Relaxed structures from a DFT study of gaseous GaCl(NEtMe); name: chloro(ethylmethylamido)gallium

They can include metastable forms and fragments. An ion may have rearranged or come apart. Learned potentials proposed many of the starting structures.

The neutral form of GaCl(NEtMe) (3 C, 1 Cl, 1 Ga, 8 H and 1 N atoms, doublet), relaxed in ωB97X-D3(BJ):
14
pbc="F F F"
Ga 0.52 0.393 -1.946
Cl 2.491 0.299 -2.864
C -1.98 0.352 -0.136
C -0.735 -0.039 0.644
N 0.471 -0.035 -0.165
C 1.666 -0.408 0.572
H -2.163 -0.344 -0.972
H -2.869 0.335 0.513
H -1.888 1.37 -0.551
H -0.607 0.653 1.5
H -0.88 -1.046 1.083
H 2.548 -0.388 -0.084
H 1.85 0.286 1.414
H 1.575 -1.428 0.991

The cation of GaCl(NEtMe) (3 C, 1 Cl, 1 Ga, 8 H and 1 N atoms, charge +1, singlet), relaxed in ωB97X-D3(BJ):
14
pbc="F F F"
Ga 0.607 0.305 -1.607
Cl 0.762 0.779 -3.582
C -1.672 0.383 -0.416
C -0.709 -0.051 0.679
N 0.631 -0.128 0.089
C 1.758 -0.529 0.929
H -1.705 -0.361 -1.243
H -2.715 0.475 -0.079
H -1.41 1.392 -0.807
H -0.71 0.675 1.509
H -0.997 -1.036 1.083
H 2.692 -0.539 0.349
H 1.878 0.176 1.766
H 1.59 -1.541 1.331

The anion of GaCl(NEtMe) (3 C, 1 Cl, 1 Ga, 8 H and 1 N atoms, charge -1, singlet), relaxed in ωB97X-D3(BJ):
14
pbc="F F F"
Ga -2.258 -1.139 -0.679
Cl -3.316 0.442 0.8
C 0.536 1.543 0.246
C 0.045 0.205 0.82
N -0.435 -0.725 -0.174
C 0.617 -1.386 -0.901
H 0.909 2.21 1.045
H 1.351 1.402 -0.484
H -0.298 2.05 -0.266
H 0.872 -0.254 1.411
H -0.773 0.417 1.526
H 1.26 -0.699 -1.496
H 1.306 -1.956 -0.233
H 0.182 -2.109 -1.615

The neutral form of Ga(NEtMe) (3 C, 1 Ga, 8 H and 1 N atoms, singlet), relaxed in ωB97X-D3(BJ):
13
pbc="F F F"
Ga -1.68 -1.175 -1.149
C -1.029 0.308 1.513
C 0.185 0.347 0.592
N -0.076 -0.333 -0.657
C 1.045 -0.331 -1.571
H -1.898 0.8 1.043
H -1.31 -0.731 1.754
H -0.829 0.827 2.463
H 0.47 1.403 0.406
H 1.053 -0.113 1.11
H 1.936 -0.833 -1.144
H 1.349 0.695 -1.858
H 0.785 -0.866 -2.503

The cation of Ga(NEtMe) (3 C, 1 Ga, 8 H and 1 N atoms, charge +1, doublet), relaxed in ωB97X-D3(BJ):
13
pbc="F F F"
Ga -1.928 -1.267 -1.071
C -1.033 0.301 1.492
C 0.203 0.355 0.607
N -0.01 -0.316 -0.652
C 1.081 -0.318 -1.587
H -1.893 0.802 1.015
H -1.307 -0.739 1.74
H -0.851 0.817 2.445
H 0.511 1.397 0.395
H 1.079 -0.112 1.099
H 1.984 -0.755 -1.121
H 1.338 0.721 -1.867
H 0.826 -0.885 -2.494
